Relaxed surfaces of Y3AlN (Pm-3m)

Miller indices refer to the conventional cell with roughly a = 4.8 Å. A slab's termination, or an adsorbate's site, needn't be the most stable one. Unless it was free, the lattice is the bulk crystal's, which may come from another functional.

A (100) slab with O added as an adsorbate (4 Al, 4 N, 1 O and 12 Y atoms), relaxed in RPBE with the first 10 atoms held:
21
Lattice="4.8124 4.8124 0 -4.8124 4.8124 0 0 0 22.5186" pbc="T T F"
Y -2.406 2.406 6.43
Y 2.406 2.406 6.43
Al 0 0 6.731
Al 0 4.812 6.731
N -2.406 2.406 8.806
Y 0 2.406 8.806
N 2.406 2.406 8.806
Y -2.406 4.812 8.806
Y 2.406 4.812 8.806
Y 0 7.219 8.806
Al 0 0.015 11.249
Al 0 4.822 11.188
Y -2.387 2.393 11.289
Y 2.387 2.393 11.289
N -2.358 7.216 13.628
N 2.358 7.216 13.628
Y 0 7.677 13.697
Y -1.949 4.799 13.822
Y 1.949 4.799 13.822
Y 0 2.139 13.904
O 0 4.261 14.686

A (100) slab with O added as an adsorbate (4 Al, 4 N, 1 O and 12 Y atoms), relaxed in RPBE with the first 10 atoms held:
21
Lattice="4.8124 4.8124 0 -4.8124 4.8124 0 0 0 22.5186" pbc="T T F"
Y -2.406 2.406 6.43
Y 2.406 2.406 6.43
Al 0 0 6.731
Al 0 4.812 6.731
N -2.406 2.406 8.806
Y 0 2.406 8.806
N 2.406 2.406 8.806
Y -2.406 4.812 8.806
Y 2.406 4.812 8.806
Y 0 7.219 8.806
Al 0 0 11.168
Y -2.406 2.406 11.278
Y 2.406 2.406 11.278
Al 0 4.812 11.34
N -2.406 2.406 13.621
N 2.406 2.406 13.621
Y 0 2.325 13.81
Y -2.488 4.812 13.81
Y 2.488 4.812 13.81
Y 0 7.3 13.81
O 0 0 14.447

A (100) slab (4 Al, 4 N and 12 Y atoms), relaxed in RPBE with the first 10 atoms held:
20
Lattice="4.8124 4.8124 0 -4.8124 4.8124 0 0 0 22.5186" pbc="T T F"
Y -2.406 2.406 6.43
Y 2.406 2.406 6.43
Al 0 0 6.731
Al 0 4.812 6.731
N -2.406 2.406 8.806
Y 0 2.406 8.806
N 2.406 2.406 8.806
Y -2.406 4.812 8.806
Y 2.406 4.812 8.806
Y 0 7.219 8.806
Y -2.406 7.218 11.246
Y 2.406 7.218 11.246
Al 0 -0.001 11.323
Al 0 4.812 11.323
N -2.406 7.217 13.601
N 2.406 7.217 13.601
Y 0 2.411 13.719
Y -2.412 4.811 13.72
Y 2.412 4.811 13.72
Y 0 7.211 13.721

A (100) slab (2 Al, 2 N and 6 Y atoms), relaxed in r2SCAN with the first 5 atoms held:
10
Lattice="4.7689 0 0 0 4.7689 0 0 0 22.4534" pbc="T T F"
Y 2.384 0 10.034
Y 0 2.384 10.034
N 2.384 2.384 10.034
Al 0 0 12.419
Y 2.384 2.384 12.419
Y 2.384 2.384 7.667
Al 0 0 7.969
N 2.384 2.384 14.737
Y 2.384 0 14.878
Y 0 2.384 14.878

A (100) slab (2 Al, 2 N and 6 Y atoms), relaxed in r2SCAN with the first 5 atoms held:
10
Lattice="4.7689 0 0 0 4.7689 0 0 0 22.4534" pbc="T T F"
Y 2.384 2.384 6.417
Al 0 0 6.719
Y 2.384 0 8.784
Y 0 2.384 8.784
N 2.384 2.384 8.784
Y 2.384 2.384 11.202
Al 0 0 11.276
N 2.384 2.384 13.524
Y 2.384 0 13.665
Y 0 2.384 13.665

A (100) slab (2 Al, 2 N and 6 Y atoms), relaxed in r2SCAN with the first 5 atoms held:
10
Lattice="4.7689 0 0 0 4.7689 0 0 0 22.4534" pbc="T T F"
Y 2.384 0 6.326
Y 0 2.384 6.326
N 2.384 2.384 6.466
Al 0 0 8.784
Y 2.384 2.384 8.784
Y 2.384 0 11.21
Y 0 2.384 11.21
N 2.384 2.384 11.224
Al 0 0 13.273
Y 2.384 2.384 13.58

A (100) slab with O added as an adsorbate (4 Al, 4 N, 1 O and 12 Y atoms), relaxed in r2SCAN with the first 10 atoms held:
21
Lattice="4.7689 4.7689 0 -4.7689 4.7689 0 0 0 22.4534" pbc="T T F"
Y -2.384 2.384 6.417
Y 2.384 2.384 6.417
Al 0 0 6.719
Al 0 4.769 6.719
N -2.384 2.384 8.784
Y 0 2.384 8.784
N 2.384 2.384 8.784
Y -2.384 4.769 8.784
Y 2.384 4.769 8.784
Y 0 7.153 8.784
Al 0 0 11.131
Y -2.384 2.384 11.231
Y 2.384 2.384 11.231
Al 0 4.769 11.295
N -2.384 2.384 13.555
N 2.384 2.384 13.555
Y 0 2.303 13.754
Y -2.466 4.769 13.754
Y 2.466 4.769 13.754
Y 0 7.235 13.754
O 0 0 14.37

A (100) slab (4 Al, 4 N and 12 Y atoms), relaxed in r2SCAN with the first 10 atoms held:
20
Lattice="4.7689 4.7689 0 -4.7689 4.7689 0 0 0 22.4534" pbc="T T F"
Y -2.384 2.384 6.417
Y 2.384 2.384 6.417
Al 0 0 6.719
Al 0 4.769 6.719
N -2.384 2.384 8.784
Y 0 2.384 8.784
N 2.384 2.384 8.784
Y -2.384 4.769 8.784
Y 2.384 4.769 8.784
Y 0 7.153 8.784
Y -2.385 2.386 11.201
Y 2.385 2.386 11.201
Al 0 0.002 11.274
Al 0 4.771 11.274
N -2.384 2.388 13.523
N 2.384 2.388 13.523
Y 0 2.39 13.667
Y -2.386 4.773 13.667
Y 2.386 4.773 13.667
Y 0 7.155 13.668
